Relaxed point defects in PtSn2HfPb2O12 (P2/c)

Each is one defect in a periodic cell, named by the atoms that it adds and removes. Nearby atoms may have rearranged, and its site needn't be the most stable one. Unless it was free, the lattice is the bulk crystal's, which may come from another functional.

One O vacancy (Hf8O95Pb16Pt8Sn16, charge +2), loosely relaxed in r2SCAN:
143
Lattice="9.6699 -5.7851 -0.0147 9.6699 5.7851 -0.0147 -0.5813 0 15.9308" pbc="T T T"
O 3.546 -0.417 0.24
O 8.526 -0.505 0.282
O 13.39 -0.504 0.257
O 18.432 -0.479 0.279
O 8.432 -3.471 0.433
O 13.253 -3.445 0.415
O 8.446 2.336 0.377
O 13.251 2.32 0.436
Pb 7.21 -1.823 1.345
Pb 12.063 -1.804 1.332
Sn 4.745 0.965 1.349
Sn 9.595 0.968 1.332
Sn 14.455 0.961 1.322
Pb 7.243 3.941 1.33
Pb 12.06 3.944 1.384
Sn 9.45 -4.765 1.54
O 6.117 -3.597 2.227
O 10.954 -3.617 2.17
O 6.113 2.177 2.209
O 10.922 2.21 2.228
O 5.669 -0.665 2.253
O 10.584 -0.608 2.289
O 15.423 -0.633 2.27
O 0.933 -0.55 2.342
O 8.406 0.557 3.041
O 13.262 0.563 3.03
O 8.329 -2.32 3.127
O 13.149 -2.305 3.127
O 18.015 0.539 3.141
O 3.582 0.57 3.067
O 8.326 3.491 3.142
O 13.155 3.48 3.162
Pt 14.348 -0.889 3.949
Hf 7.023 -3.855 4.028
Hf 11.927 -3.905 3.976
Pt 4.668 -0.876 3.977
Pt 9.506 -0.89 3.955
Hf 7.083 1.884 3.973
Hf 11.931 1.854 3.975
Pt 9.516 4.89 3.997
O 5.89 -2.265 4.799
O 10.73 -2.293 4.757
O 5.897 3.499 4.778
O 10.746 3.499 4.771
O 0.915 0.58 4.896
O 5.748 0.588 4.861
O 10.578 0.573 4.855
O 15.411 0.574 4.86
O 3.602 -0.605 5.648
O 8.423 -0.614 5.62
O 13.242 -0.589 5.596
O 8.113 -3.591 5.719
O 12.951 -3.586 5.685
O 8.113 2.195 5.696
O 12.944 2.204 5.694
O 8.463 5.137 5.674
Sn 9.424 -4.84 6.626
Pb 7.006 -1.853 6.636
Pb 11.824 -1.857 6.589
Sn 9.427 0.948 6.595
Sn 4.593 0.952 6.611
Sn 14.256 0.958 6.6
Pb 6.988 3.918 6.61
Pb 11.817 3.937 6.602
O 5.815 -3.501 7.507
O 10.642 -3.499 7.495
O 5.809 2.28 7.496
O 10.631 2.289 7.489
O 5.671 -0.533 7.64
O 10.498 -0.536 7.618
O 15.318 -0.543 7.597
O 0.836 -0.528 7.675
O 3.435 0.529 8.283
O 8.265 0.515 8.264
O 13.09 0.535 8.262
O 17.914 0.512 8.269
O 8.127 -2.305 8.428
O 12.938 -2.297 8.39
O 8.1 3.487 8.427
O 12.946 3.484 8.397
Pb 11.76 -3.952 9.292
Pb 6.943 -3.94 9.323
Sn 4.496 -0.972 9.294
Sn 9.34 -0.958 9.291
Sn 14.156 -0.959 9.258
Pb 6.931 1.821 9.288
Pb 11.755 1.851 9.286
Sn 9.315 4.819 9.315
O 5.806 -2.22 10.213
O 10.648 -2.21 10.193
O 5.773 3.553 10.168
O 10.631 3.57 10.213
O 10.287 -5.179 10.276
O 5.511 0.568 10.288
O 10.348 0.584 10.289
O 15.183 0.573 10.26
O 3.32 -0.587 11.021
O 8.176 -0.582 11.028
O 13.018 -0.569 11.01
O 12.86 -3.505 11.102
O 17.846 -0.592 11.087
O 8.017 2.272 11.111
O 12.857 2.273 11.116
O 8.038 -3.514 11.159
Hf 6.831 -1.864 11.929
Hf 11.676 -1.828 11.883
Pt 4.401 0.869 11.922
Pt 9.241 0.88 11.938
Pt 14.101 0.882 11.919
Hf 6.778 3.873 11.869
Hf 11.689 3.878 11.915
Pt 9.277 -4.905 11.977
O 10.473 -3.49 12.725
O 5.586 2.278 12.749
O 5.632 -3.505 12.751
O 15.217 -0.542 12.837
O 10.419 2.306 12.784
O 0.688 -0.574 12.902
O 5.482 -0.579 12.858
O 10.336 -0.571 12.851
O 12.721 -2.154 13.614
O 3.306 0.577 13.554
O 8.151 0.606 13.596
O 13.044 0.642 13.606
O 7.754 3.552 13.632
O 7.825 -2.197 13.678
O 12.684 3.562 13.655
O 8.431 -5.04 13.803
Pb 11.67 -3.824 14.487
Sn 9.091 4.686 14.484
Pb 6.709 -3.925 14.559
Sn 4.285 -0.966 14.587
Sn 9.145 -0.952 14.568
Sn 14.028 -0.922 14.555
Pb 6.665 1.801 14.559
Pb 11.554 1.846 14.569
O 10.426 3.603 15.444
O 5.507 -2.29 15.483
O 10.353 -2.327 15.456
O 5.55 3.505 15.461
O 5.32 0.525 15.614
O 10.212 0.533 15.608
O 15.128 0.506 15.634

One O vacancy (Hf8O95Pb16Pt8Sn16, charge +1, atomic moments summing to 0.8 μB), loosely relaxed in r2SCAN:
143
Lattice="9.6699 -5.7851 -0.0147 9.6699 5.7851 -0.0147 -0.5813 0 15.9308" pbc="T T T"
O 8.516 -0.483 0.286
O 13.38 -0.485 0.261
O 18.432 -0.473 0.268
O 3.58 -0.431 0.261
O 8.416 -3.477 0.434
O 8.452 2.347 0.385
O 13.252 2.322 0.436
O 13.268 -3.421 0.458
Pb 7.209 -1.815 1.334
Pb 12.067 -1.809 1.322
Sn 9.601 0.977 1.335
Sn 14.459 0.962 1.311
Pb 7.248 3.95 1.324
Sn 4.75 0.988 1.351
Pb 12.074 3.949 1.376
Sn 9.472 -4.762 1.516
O 6.115 -3.592 2.225
O 10.942 -3.606 2.189
O 6.128 2.188 2.219
O 10.928 2.223 2.231
O 5.676 -0.651 2.257
O 0.939 -0.552 2.334
O 10.588 -0.599 2.291
O 15.422 -0.631 2.268
O 8.416 0.569 3.049
O 13.273 0.575 3.034
O 8.325 -2.306 3.126
O 13.143 -2.288 3.142
O 18.03 0.549 3.125
O 3.591 0.579 3.079
O 8.33 3.504 3.142
O 13.158 3.488 3.167
Hf 7.034 -3.851 4.016
Hf 11.936 -3.892 3.971
Pt 4.675 -0.87 3.978
Pt 9.512 -0.881 3.956
Pt 14.353 -0.879 3.953
Hf 7.093 1.895 3.975
Hf 11.941 1.863 3.972
Pt 9.523 4.899 3.994
O 5.898 -2.263 4.796
O 10.729 -2.287 4.763
O 5.901 3.506 4.781
O 10.75 3.505 4.771
O 0.926 0.586 4.896
O 5.756 0.595 4.862
O 10.585 0.582 4.857
O 15.421 0.583 4.864
O 8.43 -0.612 5.625
O 13.248 -0.587 5.601
O 8.119 -3.589 5.714
O 12.955 -3.584 5.688
O 3.612 -0.608 5.652
O 8.122 2.202 5.7
O 12.949 2.205 5.696
O 8.465 5.143 5.667
Sn 9.429 -4.838 6.622
Pb 7.013 -1.853 6.633
Pb 11.826 -1.858 6.591
Sn 9.432 0.949 6.598
Sn 4.597 0.954 6.61
Sn 14.257 0.955 6.604
Pb 6.988 3.927 6.612
Pb 11.821 3.938 6.602
O 5.817 -3.501 7.502
O 10.648 -3.503 7.496
O 5.817 2.279 7.488
O 10.639 2.289 7.487
O 5.675 -0.535 7.632
O 10.503 -0.538 7.618
O 15.312 -0.547 7.607
O 0.833 -0.533 7.67
O 3.434 0.528 8.278
O 8.271 0.509 8.262
O 13.087 0.533 8.264
O 17.904 0.505 8.254
O 8.129 -2.308 8.427
O 12.947 -2.302 8.381
O 8.107 3.48 8.417
O 12.952 3.485 8.394
Pb 6.934 -3.947 9.319
Pb 11.768 -3.945 9.302
Sn 4.502 -0.968 9.291
Sn 9.349 -0.964 9.297
Sn 14.142 -0.963 9.276
Pb 6.935 1.816 9.285
Pb 11.757 1.851 9.291
Sn 9.311 4.815 9.313
O 10.269 -5.167 10.249
O 5.807 -2.222 10.206
O 10.668 -2.2 10.189
O 5.777 3.551 10.165
O 10.64 3.577 10.206
O 5.522 0.567 10.266
O 10.335 0.599 10.277
O 15.167 0.573 10.259
O 3.328 -0.593 11.016
O 8.179 -0.587 11.029
O 13.004 -0.598 11.028
O 8.029 -3.512 11.139
O 12.876 -3.518 11.103
O 17.829 -0.605 11.065
O 8.019 2.274 11.107
O 12.856 2.264 11.118
Pt 9.259 -4.903 11.949
Hf 6.835 -1.873 11.929
Hf 11.663 -1.896 11.948
Pt 4.418 0.854 11.922
Pt 9.243 0.881 11.935
Pt 14.087 0.863 11.923
Hf 6.775 3.863 11.875
Hf 11.693 3.882 11.917
O 5.628 -3.517 12.743
O 10.438 -3.476 12.676
O 5.598 2.269 12.748
O 5.501 -0.588 12.849
O 15.188 -0.572 12.839
O 10.423 2.307 12.777
O 0.671 -0.587 12.858
O 10.334 -0.563 12.852
O 3.346 0.585 13.557
O 8.153 0.613 13.595
O 13.03 0.617 13.606
O 7.763 3.557 13.636
O 7.82 -2.194 13.68
O 12.661 -2.23 13.681
O 12.689 3.556 13.654
O 8.397 -5.047 13.768
Sn 9.104 4.708 14.469
Pb 11.493 -4.002 14.579
Pb 6.695 -3.93 14.556
Sn 13.981 -0.972 14.556
Sn 4.29 -0.949 14.578
Sn 9.144 -0.939 14.573
Pb 6.668 1.804 14.565
Pb 11.558 1.849 14.565
O 10.435 3.619 15.434
O 5.503 -2.286 15.476
O 10.322 -2.264 15.499
O 5.553 3.502 15.466
O 5.34 0.525 15.629
O 15.115 0.488 15.617
O 10.2 0.572 15.604

One Hf vacancy (Hf7O96Pb16Pt8Sn16, charge -4), loosely relaxed in r2SCAN:
143
Lattice="9.6699 -5.7851 -0.0147 9.6699 5.7851 -0.0147 -0.5813 0 15.9308" pbc="T T T"
O 3.691 -0.495 0.181
O 8.565 -0.514 0.286
O 18.165 -0.47 0.26
O 8.402 -3.498 0.424
O 13.307 -3.473 0.401
O 13.359 -0.548 0.354
O 8.445 2.32 0.4
O 13.28 2.362 0.469
Pb 7.25 -1.862 1.318
Sn 9.639 0.98 1.339
Sn 14.436 0.957 1.332
Pb 7.216 3.936 1.316
Sn 9.633 -4.825 1.394
Sn 4.736 0.928 1.362
Pb 12.153 4.08 1.465
Pb 12.048 -2.008 1.576
O 6.117 -3.593 2.23
O 10.894 -3.61 2.212
O 5.771 -0.669 2.243
O 6.094 2.173 2.191
O 10.998 2.19 2.209
O 10.401 4.988 2.23
O 10.581 -0.584 2.337
O 15.53 -0.539 2.301
O 3.503 0.203 2.847
O 8.408 0.656 3.003
O 13.387 -2.258 3.148
O 13.312 0.574 3.059
O 18.15 0.595 3.147
O 8.251 3.501 3.119
O 8.272 -2.248 3.16
O 13.234 3.365 3.195
Pt 4.706 -0.943 3.929
Hf 7.133 -3.877 3.989
Pt 9.454 -0.831 3.976
Pt 14.433 -0.832 3.951
Hf 11.943 1.816 3.965
Hf 7.083 1.909 3.954
Pt 9.51 4.843 4.013
O 10.653 3.366 4.734
O 5.966 -2.283 4.825
O 10.5 -2.257 4.78
O 5.736 0.594 4.781
O 5.945 3.538 4.784
O 10.574 0.574 4.87
O 15.478 0.657 4.925
O 1.043 0.203 5.11
O 13.305 -0.583 5.59
O 8.357 -0.54 5.628
O 12.995 -3.608 5.717
O 3.816 -0.797 5.712
O 8.1 2.192 5.713
O 12.889 2.191 5.72
O 8.445 5.116 5.699
O 8.122 -3.612 5.753
Pb 11.839 -2.008 6.353
Sn 4.583 0.961 6.549
Pb 11.735 4.078 6.464
Sn 9.48 -4.857 6.581
Pb 7.001 -1.849 6.629
Sn 9.451 0.957 6.598
Sn 14.248 0.979 6.59
Pb 6.968 3.923 6.626
O 5.772 -3.465 7.543
O 10.58 -3.474 7.527
O 5.815 2.287 7.519
O 10.607 2.362 7.46
O 10.528 -0.548 7.575
O 15.321 -0.515 7.642
O 5.721 -0.47 7.669
O 0.855 -0.495 7.776
O 17.924 0.549 8.268
O 3.455 0.559 8.289
O 8.303 0.569 8.29
O 13.124 0.603 8.3
O 12.895 3.567 8.344
O 12.88 -2.23 8.386
O 8.093 3.519 8.448
O 8.09 -2.254 8.457
Pb 11.763 -3.915 9.246
Sn 9.392 -0.933 9.247
Pb 11.753 1.929 9.232
Pb 6.919 -3.938 9.307
Sn 4.488 -0.952 9.264
Sn 14.122 -0.953 9.277
Pb 6.928 1.846 9.305
Sn 9.303 4.856 9.328
O 5.788 -2.203 10.213
O 10.623 -2.207 10.212
O 5.785 3.591 10.216
O 10.605 3.586 10.225
O 10.325 -5.16 10.295
O 5.501 0.587 10.277
O 10.356 0.632 10.255
O 15.161 0.581 10.29
O 3.323 -0.591 11.027
O 8.185 -0.58 11.006
O 12.982 -0.592 11.039
O 17.81 -0.575 11.04
O 8.019 -3.501 11.134
O 12.851 -3.507 11.092
O 8.019 2.291 11.127
O 12.845 2.293 11.093
Hf 6.849 -1.874 11.923
Hf 11.652 -1.911 11.93
Pt 4.398 0.877 11.921
Pt 9.252 0.88 11.924
Pt 14.053 0.88 11.935
Hf 11.652 3.894 11.93
Pt 9.236 -4.908 11.953
Hf 6.786 3.912 11.952
O 5.616 -3.494 12.747
O 5.616 2.283 12.741
O 10.454 -3.507 12.768
O 5.495 -0.575 12.82
O 10.323 -0.592 12.821
O 10.46 2.293 12.767
O 0.642 -0.59 12.862
O 15.12 -0.58 12.854
O 12.682 -2.207 13.647
O 3.31 0.625 13.58
O 8.145 0.581 13.57
O 12.949 0.632 13.604
O 17.804 0.587 13.582
O 12.7 3.586 13.635
O 7.85 -2.195 13.659
O 7.847 3.583 13.662
Sn 4.332 -0.93 14.546
Pb 6.708 -3.939 14.57
Pb 11.542 -3.915 14.614
Sn 9.183 -0.953 14.583
Sn 13.913 -0.933 14.613
Pb 6.716 1.847 14.567
Pb 11.552 1.93 14.627
Sn 9.148 4.833 14.61
O 5.543 -2.266 15.427
O 5.545 3.532 15.417
O 10.425 -2.229 15.474
O 10.41 3.568 15.516
O 5.382 0.55 15.591
O 0.509 0.56 15.599
O 10.181 0.604 15.56
O 15.002 0.569 15.569

One Hf vacancy (Hf7O96Pb16Pt8Sn16, charge -3, atomic moments summing to 0.9 μB), loosely relaxed in r2SCAN:
143
Lattice="9.6699 -5.7851 -0.0147 9.6699 5.7851 -0.0147 -0.5813 0 15.9308" pbc="T T T"
O 3.695 -0.501 0.176
O 8.579 -0.521 0.296
O 18.167 -0.469 0.266
O 8.404 -3.501 0.428
O 13.303 -3.476 0.404
O 13.365 -0.574 0.383
O 8.427 2.311 0.412
O 13.268 2.35 0.472
Pb 7.25 -1.865 1.313
Sn 4.742 0.916 1.35
Sn 9.642 0.986 1.329
Sn 14.436 0.963 1.34
Pb 7.218 3.942 1.318
Sn 9.639 -4.821 1.396
Pb 12.02 -2.007 1.503
Pb 12.148 4.079 1.455
O 6.123 -3.593 2.237
O 10.907 -3.597 2.21
O 6.046 2.204 2.212
O 10.987 2.196 2.213
O 10.408 4.997 2.239
O 5.789 -0.661 2.25
O 10.602 -0.573 2.334
O 15.514 -0.543 2.326
O 3.512 0.209 2.846
O 8.417 0.644 3.017
O 13.308 0.581 3.068
O 18.152 0.598 3.144
O 8.244 3.503 3.122
O 8.289 -2.25 3.153
O 13.312 -2.216 3.209
O 13.236 3.373 3.186
Pt 4.71 -0.939 3.928
Hf 7.137 -3.876 3.992
Pt 9.477 -0.834 3.965
Pt 14.407 -0.837 3.962
Hf 11.944 1.841 3.964
Hf 7.078 1.911 3.952
Pt 9.507 4.847 4.015
O 10.571 -2.211 4.721
O 10.651 3.373 4.742
O 5.973 -2.282 4.822
O 5.734 0.598 4.785
O 5.926 3.535 4.79
O 10.577 0.582 4.861
O 15.469 0.642 4.912
O 1.034 0.21 5.112
O 13.284 -0.574 5.594
O 8.371 -0.543 5.603
O 8.17 -3.582 5.731
O 12.979 -3.598 5.718
O 3.809 -0.788 5.704
O 8.093 2.193 5.707
O 12.9 2.195 5.716
O 8.427 5.124 5.693
Pb 11.869 -2.008 6.428
Sn 4.577 0.964 6.548
Pb 11.739 4.077 6.473
Sn 9.474 -4.871 6.594
Pb 6.998 -1.845 6.626
Sn 9.45 0.965 6.59
Sn 14.245 0.984 6.598
Pb 6.965 3.92 6.63
O 5.79 -3.476 7.532
O 10.584 -3.477 7.524
O 10.521 -0.574 7.545
O 5.813 2.284 7.516
O 10.619 2.349 7.457
O 15.308 -0.522 7.633
O 5.719 -0.469 7.664
O 0.851 -0.502 7.781
O 17.916 0.541 8.268
O 3.451 0.557 8.283
O 8.307 0.56 8.274
O 13.114 0.591 8.297
O 12.905 3.56 8.339
O 8.094 -2.257 8.442
O 12.893 -2.243 8.413
O 8.097 3.509 8.441
Sn 9.39 -0.938 9.245
Pb 11.759 1.931 9.241
Pb 6.922 -3.936 9.311
Pb 11.761 -3.931 9.263
Sn 4.489 -0.952 9.265
Sn 14.129 -0.949 9.29
Pb 6.93 1.841 9.303
Sn 9.298 4.846 9.334
O 5.791 -2.203 10.207
O 10.627 -2.209 10.207
O 10.355 0.628 10.245
O 5.792 3.591 10.213
O 10.608 3.584 10.224
O 10.32 -5.166 10.296
O 5.502 0.586 10.274
O 15.158 0.588 10.292
O 3.323 -0.586 11.022
O 8.184 -0.58 10.999
O 12.983 -0.59 11.044
O 17.808 -0.574 11.041
O 8.022 -3.501 11.132
O 12.853 -3.507 11.097
O 8.02 2.292 11.123
O 12.848 2.294 11.098
Hf 6.85 -1.874 11.921
Hf 11.652 -1.907 11.93
Pt 4.401 0.877 11.919
Pt 9.252 0.881 11.917
Pt 14.053 0.88 11.942
Hf 11.653 3.9 11.93
Pt 9.235 -4.908 11.954
Hf 6.786 3.911 11.953
O 5.614 2.284 12.743
O 5.616 -3.494 12.752
O 10.452 -3.507 12.763
O 5.498 -0.574 12.818
O 10.322 -0.59 12.816
O 10.457 2.294 12.761
O 0.643 -0.586 12.867
O 15.121 -0.58 12.861
O 3.316 0.62 13.578
O 8.147 0.59 13.568
O 12.95 0.628 13.614
O 17.804 0.586 13.585
O 12.698 3.585 13.635
O 7.844 -2.193 13.661
O 12.678 -2.209 13.653
O 7.844 3.583 13.667
Sn 4.338 -0.938 14.541
Pb 6.706 -3.944 14.571
Pb 11.545 -3.93 14.598
Sn 9.177 -0.948 14.57
Sn 13.915 -0.938 14.615
Pb 6.713 1.85 14.564
Pb 11.547 1.932 14.618
Sn 9.147 4.834 14.61
O 5.538 -2.277 15.433
O 10.413 -2.242 15.448
O 5.541 3.529 15.432
O 10.401 3.561 15.521
O 5.39 0.541 15.592
O 0.515 0.557 15.605
O 10.192 0.591 15.563
O 14.998 0.561 15.585

One Pb vacancy (Hf8O96Pb15Pt8Sn16, charge -4), loosely relaxed in r2SCAN:
143
Lattice="9.6699 -5.7851 -0.0147 9.6699 5.7851 -0.0147 -0.5813 0 15.9308" pbc="T T T"
O 13.27 -0.289 0.101
O 8.504 -0.553 0.272
O 3.696 -0.513 0.317
O 18.211 -0.549 0.256
O 8.324 -3.534 0.448
O 13.367 -3.405 0.441
O 8.43 2.242 0.493
O 13.297 2.396 0.476
Sn 9.602 -4.829 1.305
Pb 7.184 -1.864 1.316
Sn 9.667 0.841 1.35
Sn 14.391 0.896 1.303
Sn 4.751 1.001 1.339
Pb 7.235 3.92 1.335
Pb 12.042 3.966 1.346
O 10.835 -3.674 2.235
O 6.055 -3.609 2.23
O 6.122 2.193 2.244
O 10.956 2.191 2.203
O 10.487 5.08 2.242
O 5.733 -0.603 2.29
O 15.427 -0.636 2.27
O 10.597 -0.621 2.381
O 3.586 0.569 3.059
O 8.401 0.587 3.087
O 13.332 0.615 3.109
O 18.073 0.564 3.061
O 8.263 -2.25 3.16
O 13.255 -2.271 3.234
O 8.286 3.511 3.178
O 13.123 3.514 3.178
Hf 12.006 -3.635 3.745
Hf 7.106 -3.879 3.945
Hf 11.943 1.842 3.925
Pt 4.677 -0.864 3.974
Pt 9.49 -0.852 3.97
Pt 14.395 -0.874 3.976
Hf 7.108 1.895 3.967
Pt 9.524 4.921 3.973
O 5.883 -2.281 4.793
O 10.689 -2.265 4.785
O 5.908 3.503 4.821
O 10.714 3.485 4.764
O 0.981 0.564 4.886
O 5.757 0.606 4.879
O 10.592 0.588 4.889
O 15.482 0.623 4.9
O 8.115 -3.579 5.707
O 12.874 -3.645 5.73
O 3.701 -0.689 5.712
O 8.401 -0.594 5.696
O 13.324 -0.623 5.652
O 8.122 2.21 5.724
O 12.922 2.179 5.702
O 8.484 5.164 5.668
Pb 11.803 3.947 6.548
Sn 9.485 -4.812 6.55
Pb 11.833 -1.876 6.555
Pb 6.969 -1.843 6.603
Sn 9.431 0.949 6.605
Sn 4.58 0.968 6.603
Sn 14.283 0.968 6.585
Pb 7.006 3.948 6.608
O 5.801 -3.48 7.527
O 10.606 -3.458 7.531
O 5.807 2.295 7.511
O 10.628 2.305 7.492
O 10.523 -0.53 7.629
O 15.349 -0.524 7.636
O 0.859 -0.513 7.665
O 5.683 -0.494 7.681
O 17.952 0.542 8.226
O 13.109 0.547 8.257
O 3.44 0.552 8.303
O 8.289 0.561 8.299
O 8.101 -2.264 8.425
O 12.954 -2.284 8.384
O 8.108 3.505 8.422
O 12.934 3.518 8.378
Pb 6.968 -3.937 9.309
Pb 11.766 -3.926 9.293
Sn 4.479 -0.957 9.314
Sn 9.348 -0.951 9.29
Sn 14.162 -0.958 9.286
Pb 6.921 1.841 9.318
Pb 11.771 1.866 9.275
Sn 9.33 4.841 9.295
O 10.307 -5.159 10.248
O 5.797 -2.216 10.202
O 10.655 -2.197 10.185
O 15.178 0.597 10.222
O 5.809 3.575 10.214
O 10.64 3.585 10.198
O 5.496 0.576 10.31
O 10.343 0.614 10.26
O 8.16 -0.586 11.001
O 12.996 -0.606 11.002
O 17.814 -0.59 11.009
O 8.047 -3.49 11.124
O 12.884 -3.501 11.088
O 3.3 -0.599 11.05
O 8.035 2.277 11.12
O 12.883 2.28 11.078
Pt 9.252 -4.918 11.935
Hf 6.804 -1.856 11.94
Pt 9.249 0.857 11.932
Pt 14.09 0.862 11.891
Hf 11.649 -1.945 11.961
Pt 4.38 0.868 11.963
Hf 11.644 3.832 11.97
Hf 6.813 3.879 11.971
O 5.628 -3.514 12.712
O 10.51 -3.541 12.74
O 0.635 -0.631 12.817
O 5.443 -0.599 12.849
O 10.315 -0.613 12.807
O 15.16 -0.59 12.823
O 10.497 2.227 12.771
O 5.636 2.257 12.767
O 8.082 0.499 13.52
O 13.024 0.62 13.526
O 7.794 -2.231 13.637
O 12.721 -2.188 13.629
O 3.273 0.639 13.628
O 17.836 0.581 13.575
O 7.881 3.543 13.661
O 12.683 3.554 13.673
Pb 6.702 -3.944 14.549
Sn 9.159 -1.016 14.575
Sn 4.267 -0.923 14.592
Sn 13.949 -0.939 14.616
Pb 6.758 1.812 14.607
Sn 9.181 4.816 14.575
Pb 11.62 1.757 14.656
Pb 11.555 -3.785 14.757
O 10.227 -2.365 15.436
O 5.507 -2.274 15.42
O 5.593 3.522 15.422
O 10.408 3.485 15.432
O 10.05 0.632 15.474
O 0.547 0.499 15.609
O 5.385 0.523 15.608
O 15.095 0.535 15.587

One Pb vacancy (Hf8O96Pb15Pt8Sn16, charge -3, atomic moments summing to 0.9 μB), loosely relaxed in r2SCAN:
143
Lattice="9.6699 -5.7851 -0.0147 9.6699 5.7851 -0.0147 -0.5813 0 15.9308" pbc="T T T"
O 13.262 -0.287 0.099
O 8.535 -0.576 0.313
O 18.212 -0.552 0.256
O 3.709 -0.52 0.324
O 8.312 -3.534 0.456
O 13.349 -3.412 0.453
O 8.414 2.249 0.483
O 13.285 2.393 0.482
Sn 9.597 -4.831 1.293
Pb 7.161 -1.87 1.312
Sn 9.655 0.872 1.33
Sn 14.383 0.896 1.299
Sn 4.76 1.003 1.326
Pb 7.227 3.928 1.328
Pb 12.039 3.967 1.332
O 6.043 -3.61 2.243
O 6.116 2.204 2.25
O 10.958 2.154 2.217
O 10.502 5.09 2.246
O 10.805 -3.665 2.262
O 5.752 -0.584 2.301
O 15.399 -0.644 2.265
O 10.566 -0.719 2.356
O 3.598 0.593 3.066
O 8.431 0.597 3.066
O 13.297 0.601 3.115
O 18.067 0.563 3.052
O 13.235 -2.255 3.243
O 8.254 -2.239 3.174
O 8.294 3.516 3.17
O 13.125 3.529 3.172
Hf 11.967 -3.688 3.769
Hf 7.1 -3.89 3.951
Pt 4.682 -0.851 3.974
Pt 9.502 -0.858 3.952
Pt 14.367 -0.873 3.972
Hf 7.115 1.902 3.962
Hf 11.955 1.904 3.956
Pt 9.523 4.928 3.968
O 5.888 -2.272 4.792
O 10.708 -2.254 4.776
O 5.917 3.525 4.807
O 10.724 3.506 4.776
O 0.971 0.584 4.882
O 5.768 0.61 4.879
O 10.595 0.598 4.862
O 15.456 0.614 4.881
O 8.116 -3.574 5.702
O 12.894 -3.629 5.718
O 3.69 -0.669 5.701
O 8.421 -0.591 5.657
O 13.306 -0.616 5.653
O 8.128 2.215 5.714
O 12.943 2.192 5.717
O 8.469 5.177 5.656
Sn 9.474 -4.814 6.562
Pb 11.843 -1.884 6.574
Pb 6.976 -1.844 6.602
Sn 4.585 0.97 6.608
Sn 9.438 0.954 6.6
Sn 14.283 0.962 6.6
Pb 7.014 3.942 6.617
Pb 11.816 3.957 6.574
O 5.813 -3.489 7.519
O 10.618 -3.469 7.523
O 5.819 2.291 7.508
O 10.644 2.299 7.484
O 10.52 -0.535 7.613
O 15.345 -0.536 7.628
O 0.852 -0.515 7.663
O 5.686 -0.502 7.672
O 17.945 0.536 8.228
O 3.439 0.543 8.297
O 13.106 0.537 8.261
O 8.29 0.553 8.281
O 8.112 -2.267 8.408
O 12.963 -2.295 8.389
O 8.121 3.497 8.419
O 12.946 3.51 8.384
Pb 6.969 -3.933 9.313
Pb 11.769 -3.933 9.3
Sn 4.485 -0.958 9.319
Sn 9.349 -0.951 9.287
Sn 14.166 -0.963 9.29
Pb 6.929 1.836 9.321
Pb 11.772 1.861 9.282
Sn 9.329 4.839 9.303
O 10.304 -5.158 10.248
O 5.806 -2.215 10.201
O 10.658 -2.197 10.179
O 15.181 0.595 10.222
O 5.817 3.573 10.21
O 10.644 3.583 10.196
O 5.495 0.579 10.307
O 10.341 0.611 10.261
O 8.159 -0.583 10.997
O 13 -0.605 11.003
O 17.817 -0.587 11.012
O 8.051 -3.487 11.125
O 12.884 -3.501 11.091
O 3.302 -0.599 11.051
O 8.038 2.276 11.122
O 12.885 2.28 11.08
Pt 9.254 -4.914 11.938
Hf 6.808 -1.854 11.942
Pt 9.249 0.854 11.937
Pt 14.092 0.863 11.893
Hf 11.651 -1.939 11.957
Pt 4.38 0.868 11.962
Hf 11.646 3.834 11.97
Hf 6.814 3.887 11.967
O 5.627 -3.512 12.712
O 10.507 -3.537 12.744
O 0.638 -0.629 12.818
O 5.445 -0.596 12.849
O 10.316 -0.613 12.813
O 15.163 -0.586 12.827
O 10.495 2.226 12.774
O 5.631 2.263 12.762
O 8.086 0.497 13.531
O 13.026 0.62 13.526
O 7.788 -2.229 13.647
O 12.717 -2.187 13.631
O 3.279 0.643 13.632
O 17.841 0.585 13.58
O 7.876 3.546 13.661
O 12.677 3.556 13.679
Pb 6.698 -3.951 14.543
Sn 9.163 -1.025 14.575
Sn 4.269 -0.923 14.586
Sn 13.947 -0.938 14.612
Pb 6.748 1.819 14.589
Pb 11.62 1.754 14.648
Sn 9.183 4.814 14.569
Pb 11.553 -3.785 14.749
O 5.499 -2.282 15.421
O 5.578 3.516 15.429
O 10.394 3.472 15.441
O 10.224 -2.371 15.453
O 10.054 0.623 15.486
O 0.553 0.492 15.617
O 5.403 0.512 15.612
O 15.094 0.532 15.595
